Relaxed structures: TaMn2B

Superlattices of TaMn2B and TiMn2B were built with (001) interfaces. Each has n planes of Ta and then n of Ti, and n was varied. Each stands free: its atoms and lattice relaxed, so the two kinds of layer share one in-plane lattice. The two pure crystals are given unstrained, in the same structure.

TaMn2B (Cmcm), relaxed in PBEsol:
{"group": "Cmcm", "cell": {"a": 2.947, "b": 8.78, "c": 6.634}, "sites": [["B", "4c", 0, 0.2296, 0.75], ["Mn", "8f", 0, 0.3507, 0.0521], ["Ta", "4c", 0, 0.0564, 0.25]]}

TaMn2B (Cmcm), relaxed in HSE06:
{"group": "Cmcm", "cell": {"a": 2.936, "b": 8.854, "c": 6.63}, "sites": [["B", "4c", 0, 0.2283, 0.75], ["Mn", "8f", 0, 0.3477, 0.0511], ["Ta", "4c", 0, 0.0533, 0.25]]}

TaMn2B (Cmcm), relaxed in HISS:
{"group": "Cmcm", "cell": {"a": 2.949, "b": 8.919, "c": 6.606}, "sites": [["B", "4c", 0, 0.2297, 0.75], ["Mn", "8f", 0, 0.346, 0.0505], ["Ta", "4c", 0, 0.0415, 0.25]]}
